Relaxed crystal structures

TbPdBi (F-43m), relaxed in PBE:
{"group": "F-43m", "cell": {"a": 6.741}, "sites": [["Tb", "4a", 0, 0, 0], ["Bi", "4b", 0.5, 0.5, 0.5], ["Pd", "4c", 0.25, 0.25, 0.25]]}

Sr2PdTl (Fm-3m), relaxed in PBE:
{"group": "Fm-3m", "cell": {"a": 7.855}, "sites": [["Sr", "8c", 0.25, 0.25, 0.25], ["Pd", "4a", 0, 0, 0], ["Tl", "4b", 0.5, 0.5, 0.5]]}

Tb2PdTl (Fm-3m), relaxed in PBE:
{"group": "Fm-3m", "cell": {"a": 7.359}, "sites": [["Tb", "8c", 0.25, 0.25, 0.25], ["Pd", "4a", 0, 0, 0], ["Tl", "4b", 0.5, 0.5, 0.5]]}

Tb2PdCd (Fm-3m), relaxed in PBE:
{"group": "Fm-3m", "cell": {"a": 7.279}, "sites": [["Tb", "8c", 0.25, 0.25, 0.25], ["Pd", "4a", 0, 0, 0], ["Cd", "4b", 0.5, 0.5, 0.5]]}

Tb2PdAg (Fm-3m), relaxed in PBE:
{"group": "Fm-3m", "cell": {"a": 7.173}, "sites": [["Tb", "8c", 0.25, 0.25, 0.25], ["Pd", "4a", 0, 0, 0], ["Ag", "4b", 0.5, 0.5, 0.5]]}

TbPdCu4 (F-43m), relaxed in PBE:
{"group": "F-43m", "cell": {"a": 7.094}, "sites": [["Tb", "4a", 0, 0, 0], ["Pd", "4c", 0.25, 0.25, 0.25], ["Cu", "16e", 0.624, 0.624, 0.624]]}

Tb2PdAl3 (R-3m), relaxed in PBE:
{"group": "R-3m", "cell": {"a": 5.579, "c": 13.237}, "sites": [["Tb", "6c", 0, 0, 0.3764], ["Pd", "3a", 0, 0, 0], ["Al", "9d", 0.5, 0, 0.5]]}

Tb2PdSi3 (Fmmm), relaxed in PBE:
{"group": "Fmmm", "cell": {"a": 8.175, "b": 14.148, "c": 8.167}, "sites": [["Tb", "8i", 0, 0, 0.2447], ["Tb", "8f", 0.25, 0.25, 0.25], ["Pd", "8h", 0, 0.333, 0], ["Si", "8h", 0, 0.1655, 0], ["Si", "16o", 0.2501, 0.083, 0]]}

Tb2PdAl3 (Pmna), relaxed in PBE:
{"group": "Pmna", "cell": {"a": 5.575, "b": 5.456, "c": 7.828}, "sites": [["Tb", "4h", 0, 0.2536, 0.3762], ["Pd", "2a", 0, 0, 0], ["Al", "2d", 0, 0.5, 0], ["Al", "4g", 0.25, 0.7621, 0.25]]}
